Relaxed surfaces of SnS2 (P-3c1)

Miller indices refer to the conventional cell with roughly a = 9.7 Å, c = 12.6 Å. A slab's termination, or an adsorbate's site, needn't be the most stable one. Unless it was free, the lattice is the bulk crystal's, which may come from another functional.

A (0001) slab (28 S and 14 Sn atoms), relaxed in r2SCAN+rVV10:
42
Lattice="9.6689 0 0 -4.8345 8.3735 0 0 0 23.5477" pbc="T T F"
S 2.079 0.405 7.131
S 8.279 1.598 7.131
S 4.834 2.791 7.138
S 1.382 3.989 7.139
S -2.071 5.182 7.139
S 4.146 6.371 7.131
S 0.688 7.576 7.139
Sn 0 0 8.581
Sn 6.214 1.196 8.605
Sn 2.764 2.394 8.605
Sn -0.694 3.591 8.606
Sn 5.526 4.783 8.605
Sn 2.072 5.977 8.606
Sn -1.378 7.179 8.606
S 4.142 0.803 10.077
S 0.678 1.994 10.058
S 6.903 3.185 10.077
S 3.459 4.385 10.077
S 0 5.582 10.079
S -3.446 6.789 10.058
S 2.768 7.963 10.058
S 7.603 0.41 13.49
S 1.388 1.584 13.49
S 4.834 2.791 13.469
S -1.376 3.988 13.471
S 2.068 5.188 13.471
S 5.512 6.379 13.49
S -0.693 7.571 13.471
Sn 3.456 1.194 14.942
Sn 6.906 2.396 14.942
Sn 0.691 3.59 14.943
Sn 4.141 4.783 14.942
Sn -2.071 5.979 14.943
Sn 1.379 7.177 14.943
Sn 0 0 14.967
S 5.523 0.797 16.408
S -0.689 2.002 16.417
S 2.764 3.192 16.408
S 6.217 4.384 16.408
S 0 5.582 16.41
S 3.445 6.776 16.417
S -2.756 7.969 16.417
